Relaxed structures: R-3m Cs2O(10-14) on Ibam SiSe2(110)

4 cells of Cs2O(10-14) on 4 of SiSe2(110), with [04-4-1] along [1-10]; the film is strained by +2.2% and −2.4% in the plane and +0.4% along its normal. The learned potential PET-MAD placed the film on the substrate, for up to three pairs of terminations. DFT then relaxed up to 6 Å on each side of the interface, with the rest of the substrate held and the rest of the film rigid, and the same atoms of each slab alone.

The interface (56 Cs, 28 O, 64 Se and 32 Si atoms), relaxed in r2SCAN+rVV10:
180
Lattice="0 11.3601 0 -11.7015 0 0 0 0 53.76" pbc="T T F"
Se -5.868 3.573 7.217
Se -0.018 3.573 7.217
Se -8.794 9.253 7.217
Se -2.943 9.253 7.217
Se -8.796 5.561 8.557
Se -2.945 5.561 8.557
Se -5.87 11.241 8.557
Se -0.019 11.241 8.557
Si -10.257 3.853 8.941
Si -7.332 3.853 8.94
Si -4.407 3.853 8.941
Si -1.481 3.853 8.94
Si -10.257 9.533 8.94
Si -7.332 9.533 8.941
Si -4.406 9.533 8.94
Si -1.481 9.533 8.941
Se -8.797 2.138 9.293
Se -2.946 2.138 9.293
Se -5.871 7.819 9.293
Se -0.021 7.819 9.293
Se -5.869 4.134 10.668
Se -0.018 4.134 10.668
Se -8.794 9.814 10.668
Se -2.943 9.814 10.668
Se -5.851 0.337 12.338
Se 0 0.337 12.338
Se -8.776 6.017 12.338
Se -2.925 6.017 12.338
Se -8.776 2.368 13.603
Se -2.925 2.368 13.603
Se -5.851 8.048 13.603
Se 0 8.048 13.603
Si -10.239 0.674 14.059
Si -7.314 0.674 14.059
Si -4.388 0.674 14.059
Si -1.463 0.674 14.059
Si -10.239 6.354 14.059
Si -7.314 6.354 14.059
Si -4.388 6.354 14.059
Si -1.463 6.354 14.059
Se -5.851 4.661 14.515
Se 0 4.661 14.515
Se -8.776 10.341 14.515
Se -2.925 10.341 14.515
Se -5.851 1.011 15.78
Se 0 1.011 15.78
Se -8.776 6.691 15.78
Se -2.925 6.691 15.78
Se -8.776 2.84 17.436
Se -2.925 2.84 17.436
Se -5.851 8.52 17.436
Se 0 8.52 17.436
Se -5.851 4.871 18.702
Se 0 4.871 18.702
Se -8.776 10.551 18.702
Se -2.925 10.551 18.702
Si -10.239 3.177 19.158
Si -7.314 3.177 19.158
Si -4.388 3.177 19.158
Si -1.463 3.177 19.158
Si -10.239 8.857 19.158
Si -7.314 8.857 19.158
Si -4.388 8.857 19.158
Si -1.463 8.857 19.158
Se -5.851 1.484 19.614
Se 0 1.484 19.614
Se -8.776 7.164 19.614
Se -2.925 7.164 19.614
Se -8.776 3.514 20.879
Se -2.925 3.514 20.879
Se -5.851 9.194 20.879
Se 0 9.194 20.879
Se -0.123 5.344 22.532
Se -2.913 10.946 22.485
Se -8.765 10.975 22.514
Se -5.947 5.341 22.558
Se -5.835 1.639 23.87
Se -0.001 1.637 23.866
Se -8.884 7.335 23.967
Se -3.031 7.319 24.02
Si -7.307 11.287 24.245
Si -4.38 11.27 24.212
Si -1.437 11.256 24.204
Si -10.368 5.611 24.276
Si -7.436 5.595 24.274
Si -4.497 5.587 24.31
Si -1.574 5.575 24.286
Si -10.211 11.297 24.257
Se -8.9 3.886 24.673
Se -3.04 3.858 24.679
Se -11.674 9.575 24.7
Se -5.844 9.566 24.662
Se -2.895 0.22 25.933
Se -8.741 0.23 26.005
Se -5.991 5.829 26.041
Se -0.128 5.805 26.033
Cs -7.743 8.646 28.099
Cs -1.583 2.787 28.368
Cs -7.052 2.594 28.801
Cs -1.233 8.16 28.862
Cs -10.196 5.552 29.041
Cs -4.619 11.169 28.999
Cs -4.088 5.287 29.119
O -7.358 11.177 29.108
Cs -10.266 11.075 29.151
O -1.185 5.321 29.32
O -4.137 2.426 29.382
O -10.14 8.214 29.362
Cs -7.652 0.146 31.84
O -7.625 2.964 31.785
O -1.78 8.628 31.815
Cs -1.655 0.048 31.867
O -10.492 0.067 31.927
Cs -10.439 2.861 31.884
Cs -7.434 5.726 31.863
O -4.585 5.71 31.909
Cs -4.568 8.493 31.877
Cs -4.749 2.905 31.987
Cs -1.728 5.811 31.968
Cs -10.611 8.605 31.997
Cs -10.703 0.2 34.695
Cs -7.778 3.04 34.695
Cs -4.852 5.881 34.695
Cs -1.927 8.72 34.695
Cs -4.653 0.156 34.801
O -1.833 0.177 34.753
O -10.609 3.017 34.753
Cs -1.727 2.996 34.801
Cs -10.503 5.837 34.801
O -7.684 5.857 34.753
Cs -7.578 8.677 34.801
O -4.758 8.697 34.753
O -4.866 0.282 37.648
Cs -2.035 0.306 37.59
Cs -10.811 3.146 37.59
O -1.941 3.122 37.648
O -10.717 5.962 37.648
Cs -7.886 5.986 37.59
O -7.792 8.802 37.648
Cs -4.961 8.826 37.59
Cs -7.686 0.262 37.696
Cs -4.761 3.102 37.696
Cs -1.836 5.942 37.696
Cs -10.612 8.782 37.696
O -7.9 0.387 40.543
Cs -5.069 0.411 40.485
O -4.975 3.227 40.543
Cs -2.143 3.251 40.485
Cs -10.92 6.091 40.485
O -2.049 6.067 40.543
O -10.825 8.907 40.543
Cs -7.994 8.931 40.485
Cs -10.72 0.367 40.591
Cs -7.795 3.207 40.591
Cs -4.869 6.047 40.591
Cs -1.944 8.887 40.591
Cs -2.148 0.497 43.26
Cs -10.924 3.337 43.26
Cs -7.998 6.177 43.26
Cs -5.073 9.017 43.26
Cs -8.132 0.558 43.416
Cs -5.207 3.398 43.416
Cs -2.281 6.238 43.416
Cs -11.058 9.078 43.416
O -10.979 0.519 43.488
O -8.054 3.359 43.488
O -5.128 6.199 43.488
O -2.203 9.039 43.488
O -2.828 1.015 45.861
O -11.604 3.855 45.861
O -8.678 6.695 45.861
O -5.753 9.535 45.861
Cs -11.57 1.03 46.222
Cs -8.645 3.87 46.222
Cs -5.719 6.71 46.222
Cs -2.794 9.55 46.222
Cs -5.44 0.755 46.53
Cs -2.515 3.595 46.53
Cs -11.291 6.436 46.53
Cs -8.365 9.275 46.53

The strained slab of R-3m Cs2O(10-14) alone (56 Cs and 28 O atoms), relaxed in r2SCAN+rVV10:
84
Lattice="0 11.3601 0 -11.7015 0 0 0 0 32" pbc="T T F"
Cs -10.333 5.585 7.144
Cs -7.408 8.426 7.143
Cs -4.482 11.268 7.143
Cs -1.552 2.742 7.163
Cs -7.106 2.49 7.441
Cs -4.178 5.328 7.438
Cs -1.251 8.169 7.442
Cs -10.032 11.007 7.44
O -4.173 2.49 7.74
O -1.247 5.33 7.742
O -10.022 8.168 7.743
O -7.1 11.012 7.739
O -10.596 0.125 10.159
Cs -1.739 0.087 10.247
Cs -10.511 2.93 10.248
O -7.67 2.965 10.16
Cs -7.588 5.771 10.246
O -4.746 5.805 10.159
Cs -4.663 8.608 10.246
O -1.82 8.645 10.162
Cs -7.736 0.161 10.397
Cs -4.813 3.002 10.399
Cs -1.888 5.842 10.4
Cs -10.662 8.683 10.401
O -1.945 0.239 13.117
Cs -10.816 0.263 13.059
O -10.722 3.079 13.117
Cs -7.89 3.103 13.059
O -7.796 5.92 13.117
Cs -4.965 5.943 13.059
O -4.871 8.76 13.117
Cs -2.04 8.783 13.059
Cs -4.765 0.219 13.165
Cs -1.84 3.059 13.165
Cs -10.616 5.899 13.165
Cs -7.691 8.739 13.165
O -4.979 0.345 16.012
Cs -2.148 0.368 15.954
Cs -10.924 3.208 15.954
O -2.054 3.185 16.012
O -10.83 6.025 16.012
Cs -7.999 6.048 15.954
O -7.904 8.865 16.012
Cs -5.073 8.888 15.954
Cs -7.799 0.324 16.06
Cs -4.874 3.164 16.06
Cs -1.948 6.004 16.06
Cs -10.724 8.844 16.06
Cs -5.182 0.473 18.849
Cs -2.256 3.313 18.849
Cs -11.032 6.153 18.849
Cs -8.107 8.993 18.849
O -8.013 0.45 18.907
O -5.087 3.29 18.907
O -2.162 6.13 18.907
O -10.938 8.97 18.907
Cs -10.833 0.429 18.955
Cs -7.907 3.269 18.955
Cs -4.982 6.109 18.955
Cs -2.057 8.949 18.955
Cs -2.26 0.559 21.624
Cs -11.037 3.399 21.624
Cs -8.111 6.239 21.624
Cs -5.186 9.08 21.624
Cs -8.245 0.621 21.78
Cs -5.32 3.461 21.78
Cs -2.394 6.301 21.78
Cs -11.17 9.141 21.78
O -11.092 0.581 21.852
O -8.166 3.421 21.852
O -5.241 6.261 21.852
O -2.316 9.101 21.852
O -2.94 1.078 24.225
O -0.015 3.918 24.225
O -8.791 6.758 24.225
O -5.866 9.598 24.225
Cs -11.682 1.092 24.586
Cs -8.757 3.932 24.586
Cs -5.832 6.772 24.586
Cs -2.906 9.612 24.586
Cs -5.553 0.818 24.894
Cs -2.627 3.658 24.894
Cs -11.403 6.498 24.894
Cs -8.478 9.338 24.894
